Relaxed structures: CaI2 on GeH

In the stack, the two sheets are strained by up to about 3% to share a cell.

The stack (Ca7Ge18H18I14), relaxed in r2SCAN+rVV10:
57
Lattice="11.9275 0 0 -5.9637 10.3295 0 0 0 24.2765" pbc="T T F"
H 0 0 6.997
H 3.977 0.001 6.999
H 7.951 0 6.999
H -1.989 3.444 6.999
H 1.988 3.443 6.999
H 5.964 3.443 6.999
H -3.975 6.886 6.998
H 0 6.886 7
H 3.976 6.885 6.999
Ge 0 0 8.532
Ge 3.976 -0.001 8.535
Ge -1.988 3.444 8.536
Ge 1.987 3.444 8.536
Ge 5.964 3.443 8.536
Ge -3.975 6.887 8.535
Ge 0 6.886 8.537
Ge 3.975 6.886 8.535
Ge 1.988 10.328 8.536
Ge -0.002 2.294 9.278
Ge 3.974 2.295 9.281
Ge 7.952 2.294 9.281
Ge -1.988 5.739 9.282
Ge 1.989 5.738 9.282
Ge 5.965 5.74 9.279
Ge -3.977 9.184 9.274
Ge 0 9.182 9.282
Ge 3.977 9.18 9.275
H -0.005 2.294 10.813
H 3.974 2.297 10.819
H 7.951 2.294 10.82
H -1.987 5.74 10.82
H 1.989 5.737 10.821
H 5.968 5.739 10.815
H -3.976 9.186 10.807
H 0 9.182 10.82
H 3.978 9.177 10.809
I 5.424 1.152 13.728
I 1.169 2.631 13.737
I 8.83 4.105 13.729
I 4.564 5.581 13.733
I 0.309 7.056 13.727
I -3.95 8.525 13.748
I 3.716 10.015 13.744
Ca 0.309 0.17 15.504
Ca 7.977 1.646 15.503
Ca 3.718 3.121 15.503
Ca -0.541 4.598 15.502
Ca 7.126 6.071 15.503
Ca 2.865 7.548 15.503
Ca -1.393 9.024 15.503
I 2.866 0.662 17.269
I 10.534 2.138 17.269
I 6.274 3.613 17.269
I 2.014 5.089 17.269
I -2.246 6.564 17.269
I 5.421 8.04 17.269
I 1.161 9.516 17.269
